Relaxed crystal structures

Co5As2 (P63cm), relaxed in r2SCAN:
{"group": "P6_3cm", "cell": {"a": 6.76, "c": 12.276}, "sites": [["Co", "2a", 0, 0, 0], ["Co", "4b", "1/3", "2/3", 0.1378], ["Co", "6c", 0.2717, 0, 0.1706], ["Co", "6c", 0.3133, 0, 0.3741], ["Co", "6c", 0.3669, 0, 0.9738], ["Co", "6c", 0.362, 0, 0.7675], ["As", "2a", 0, 0, 0.3049], ["As", "4b", "1/3", "2/3", 0.3346], ["As", "6c", 0.3311, 0, 0.5677]]}

NaCo4Al2As2 (P4/mmm), relaxed in r2SCAN:
{"group": "P4/mmm", "cell": {"a": 3.87, "c": 8.241}, "sites": [["Na", "1a", 0, 0, 0], ["As", "2h", 0.5, 0.5, 0.1644], ["Co", "4i", 0, 0.5, 0.3177], ["Al", "1b", 0, 0, 0.5], ["Al", "1d", 0.5, 0.5, 0.5]]}

KCo4Al2As2 (P4/mmm), relaxed in r2SCAN:
{"group": "P4/mmm", "cell": {"a": 3.893, "c": 9.502}, "sites": [["K", "1a", 0, 0, 0], ["As", "2h", 0.5, 0.5, 0.2062], ["Co", "4i", 0, 0.5, 0.3414], ["Al", "1b", 0, 0, 0.5], ["Al", "1d", 0.5, 0.5, 0.5]]}

NaCo4Be2As2 (P4/mmm), relaxed in r2SCAN:
{"group": "P4/mmm", "cell": {"a": 3.708, "c": 8.371}, "sites": [["Na", "1a", 0, 0, 0], ["As", "2h", 0.5, 0.5, 0.1848], ["Co", "4i", 0, 0.5, 0.3443], ["Be", "1b", 0, 0, 0.5], ["Be", "1d", 0.5, 0.5, 0.5]]}

NaCo4Al2Te2 (P4/mmm), relaxed in r2SCAN:
{"group": "P4/mmm", "cell": {"a": 3.874, "c": 10.191}, "sites": [["Na", "1a", 0, 0, 0], ["Te", "2h", 0.5, 0.5, 0.1995], ["Co", "4i", 0, 0.5, 0.3562], ["Al", "1b", 0, 0, 0.5], ["Al", "1d", 0.5, 0.5, 0.5]]}

NaCo8Al6Bi2 (P4/mmm), relaxed in r2SCAN:
{"group": "P4/mmm", "cell": {"a": 3.971, "c": 15.744}, "sites": [["Na", "1a", 0, 0, 0], ["Bi", "2h", 0.5, 0.5, 0.1191], ["Co", "4i", 0, 0.5, 0.2274], ["Al", "2g", 0, 0, 0.3149], ["Al", "2h", 0.5, 0.5, 0.3187], ["Co", "4i", 0, 0.5, 0.4094], ["Al", "1b", 0, 0, 0.5], ["Al", "1d", 0.5, 0.5, 0.5]]}

NaCo8Al6Sb2 (P4/mmm), relaxed in r2SCAN:
{"group": "P4/mmm", "cell": {"a": 3.97, "c": 15.103}, "sites": [["Na", "1a", 0, 0, 0], ["Sb", "2h", 0.5, 0.5, 0.113], ["Co", "4i", 0, 0.5, 0.215], ["Al", "2g", 0, 0, 0.307], ["Al", "2h", 0.5, 0.5, 0.3113], ["Co", "4i", 0, 0.5, 0.4053], ["Al", "1b", 0, 0, 0.5], ["Al", "1d", 0.5, 0.5, 0.5]]}

NaFe6Co8Sb2 (P4/mmm), relaxed in r2SCAN:
{"group": "P4/mmm", "cell": {"a": 4.012, "c": 15.015}, "sites": [["Na", "1a", 0, 0, 0], ["Sb", "2h", 0.5, 0.5, 0.1147], ["Co", "4i", 0, 0.5, 0.222], ["Fe", "2g", 0, 0, 0.3099], ["Fe", "2h", 0.5, 0.5, 0.3106], ["Co", "4i", 0, 0.5, 0.4067], ["Fe", "1b", 0, 0, 0.5], ["Fe", "1d", 0.5, 0.5, 0.5]]}

NaFe10Co12Bi2 (P4/mmm), relaxed in r2SCAN:
{"group": "P4/mmm", "cell": {"a": 4.012, "c": 21.265}, "sites": [["Na", "1a", 0, 0, 0], ["Bi", "2h", 0.5, 0.5, 0.0869], ["Co", "4i", 0, 0.5, 0.1708], ["Fe", "2g", 0, 0, 0.2322], ["Fe", "2h", 0.5, 0.5, 0.2325], ["Co", "4i", 0, 0.5, 0.3011], ["Fe", "2g", 0, 0, 0.3662], ["Fe", "2h", 0.5, 0.5, 0.3663], ["Co", "4i", 0, 0.5, 0.4335], ["Fe", "1b", 0, 0, 0.5], ["Fe", "1d", 0.5, 0.5, 0.5]]}

NaFe10Co12Bi2 (Pmma), relaxed in r2SCAN:
{"group": "Pmma", "cell": {"a": 4.02, "b": 4.004, "c": 42.817}, "sites": [["Bi", "2e", 0.25, 0, 0.0258], ["Na", "2f", 0.25, 0.5, 0.9275], ["Bi", "2e", 0.25, 0, 0.1132], ["Co", "2f", 0.25, 0.5, 0.155], ["Co", "2e", 0.25, 0, 0.8452], ["Fe", "2e", 0.25, 0, 0.1855], ["Fe", "2f", 0.25, 0.5, 0.8147], ["Co", "2f", 0.25, 0.5, 0.2196], ["Co", "2e", 0.25, 0, 0.7805], ["Fe", "2e", 0.25, 0, 0.2519], ["Fe", "2f", 0.25, 0.5, 0.7482], ["Co", "2f", 0.25, 0.5, 0.2853], ["Co", "2e", 0.25, 0, 0.7147], ["Fe", "2e", 0.25, 0, 0.3183], ["Fe", "2f", 0.25, 0.5, 0.6817], ["Co", "2f", 0.25, 0.5, 0.3514], ["Co", "2e", 0.25, 0, 0.6486], ["Fe", "2e", 0.25, 0, 0.3847], ["Fe", "2f", 0.25, 0.5, 0.6154], ["Co", "2f", 0.25, 0.5, 0.4174], ["Co", "2e", 0.25, 0, 0.5826], ["Fe", "2e", 0.25, 0, 0.4511], ["Fe", "2f", 0.25, 0.5, 0.5489], ["Co", "2f", 0.25, 0.5, 0.4831], ["Co", "2e", 0.25, 0, 0.5169]]}

NaFe10Co12Bi2 (Pmmm), relaxed in r2SCAN:
{"group": "Pmmm", "cell": {"a": 4.021, "b": 4.002, "c": 64.516}, "sites": [["Na", "1a", 0, 0, 0], ["Bi", "2t", 0.5, 0.5, 0.0301], ["Bi", "2r", 0, 0.5, 0.0641], ["Na", "2s", 0.5, 0, 0.096], ["Bi", "2r", 0, 0.5, 0.1226], ["Co", "2q", 0, 0, 0.1503], ["Co", "2t", 0.5, 0.5, 0.1502], ["Fe", "2r", 0, 0.5, 0.1705], ["Fe", "2s", 0.5, 0, 0.1704], ["Co", "2q", 0, 0, 0.1932], ["Co", "2t", 0.5, 0.5, 0.1931], ["Fe", "2r", 0, 0.5, 0.2146], ["Fe", "2s", 0.5, 0, 0.2146], ["Co", "2q", 0, 0, 0.2368], ["Co", "2t", 0.5, 0.5, 0.2368], ["Fe", "2r", 0, 0.5, 0.2587], ["Fe", "2s", 0.5, 0, 0.2587], ["Co", "2q", 0, 0, 0.2807], ["Co", "2t", 0.5, 0.5, 0.2807], ["Fe", "2r", 0, 0.5, 0.3028], ["Fe", "2s", 0.5, 0, 0.3028], ["Co", "2q", 0, 0, 0.3245], ["Co", "2t", 0.5, 0.5, 0.3245], ["Fe", "2r", 0, 0.5, 0.3469], ["Fe", "2s", 0.5, 0, 0.3469], ["Co", "2q", 0, 0, 0.3681], ["Co", "2t", 0.5, 0.5, 0.3681], ["Co", "2r", 0, 0.5, 0.3906], ["Co", "2s", 0.5, 0, 0.3906], ["Fe", "2q", 0, 0, 0.4118], ["Fe", "2t", 0.5, 0.5, 0.4118], ["Co", "2r", 0, 0.5, 0.4342], ["Co", "2s", 0.5, 0, 0.4342], ["Fe", "2q", 0, 0, 0.4559], ["Fe", "2t", 0.5, 0.5, 0.4559], ["Co", "2r", 0, 0.5, 0.478], ["Co", "2s", 0.5, 0, 0.478], ["Fe", "1c", 0, 0, 0.5], ["Fe", "1h", 0.5, 0.5, 0.5]]}
